Relaxed surfaces of Y4C7 (P21/c)

Miller indices refer to the conventional cell with roughly a = 3.7 Å, b = 13.7 Å, c = 6.5 Å, beta = 104.6°. A slab's termination, or an adsorbate's site, needn't be the most stable one. Unless it was free, the lattice is the bulk crystal's, which may come from another functional.

A (150) slab (70 C and 40 Y atoms), relaxed in r2SCAN with the first 52 atoms held:
110
Lattice="6.471 0 0 -1.788 22.5952 0 0 0 28.8001" pbc="T T F"
C 1.447 18.436 11.904
C 2.815 11.885 12.009
C -0.375 11.286 12.125
Y -0.581 16.926 12.101
Y 0.781 7.977 12.218
C 5.179 4.077 12.432
Y 1.499 14.068 12.423
C 3.676 15.47 12.359
Y 3.798 9.769 12.711
C -0.42 12.447 12.746
C -0.902 21.838 12.694
C 1.873 5.711 12.993
C 2.379 21.569 13.241
Y -0.051 1.652 13.276
C 2.86 12.178 13.293
C 5.038 7.344 13.555
C 4.754 18.547 13.628
Y 0.46 19.948 13.564
Y 2.965 3.444 13.769
C 4.121 0.135 13.862
Y 2.539 17.09 13.885
C -0.857 22.131 13.978
C 0.511 15.581 14.083
C 1.878 9.03 14.189
C 5.159 8.431 14.304
Y 4.953 14.071 14.281
Y -0.155 5.122 14.397
C 2.739 12.614 14.539
C 4.243 1.221 14.611
Y 0.562 11.213 14.602
Y 2.861 6.914 14.89
C 5.114 9.592 14.926
C 4.632 18.983 14.873
C 0.937 2.855 15.173
C 1.442 18.714 15.42
C 1.924 9.323 15.473
Y 3.695 21.392 15.456
C 4.101 4.489 15.735
Y -0.477 17.093 15.744
C 3.817 15.691 15.807
Y 2.028 0.589 15.949
C 1.397 19.875 16.042
Y 1.603 14.235 16.065
C 4.678 19.276 16.157
C -0.426 12.725 16.263
C 0.942 6.174 16.368
C 4.223 5.575 16.484
Y 4.017 11.216 16.461
Y 5.379 2.266 16.577
C 1.803 9.759 16.718
Y -0.375 8.357 16.782
C 1.518 20.961 16.791
Y -0.902 15.78 8.738
C 0.401 17.835 8.732
C -0.77 18.023 9.341
C 1.539 1.671 9.376
C 0.466 12.761 9.413
Y 6.108 0.176 9.723
C 3.667 14.855 9.78
C 0.544 13.966 9.896
C 4.567 17.941 10.02
Y 0.655 19.957 10.036
Y 2.271 17.014 10.121
C 2.521 21.346 10.14
Y 1.575 10.697 10.332
C 0.404 15.159 10.529
C 1.676 2.108 10.572
Y 4.848 12.972 10.746
C 5.124 1.881 11
C 2.677 8.555 11.075
C 3.688 15.154 11.067
Y 0.767 4.331 11.195
Y 3.189 0.338 11.402
C -0.758 21.411 11.434
C 5.027 3.008 11.619
C -0.354 10.099 11.566
Y 3.751 6.396 11.731
Y 3.531 19.969 11.718
C 1.85 2.504 11.884
Y 2.163 3.949 17.093
C 3.613 16.123 17.051
C 4.213 6.729 17.151
C 4.57 22.574 17.223
C 1.217 6.46 17.649
C 0.478 15.702 17.579
Y 2.651 18.606 17.709
C 3.179 1.65 17.842
Y 4.964 14.286 18.013
Y -0.774 20.399 18.005
Y 0.575 11.48 18.098
C 0.387 16.912 18.149
C 2.719 13.067 18.18
C 5.148 9.848 18.342
C 3.564 16.376 18.358
C 3.887 2.529 18.537
Y 2.94 8.608 18.504
C 0.277 18.134 18.581
Y 2.851 22.041 18.621
Y 5.603 5.542 18.709
C 4.713 3.497 18.872
C 1.299 6.727 18.938
C 2.762 12.008 19.012
C 3.855 19.762 19.267
Y 1.562 14.929 19.453
C 2.565 10.873 19.653
C -0.357 12.926 19.794
Y 4.869 17.645 19.956
Y 4.798 10.976 20.257
C -0.651 14.101 20.393
C -0.79 15.37 20.635
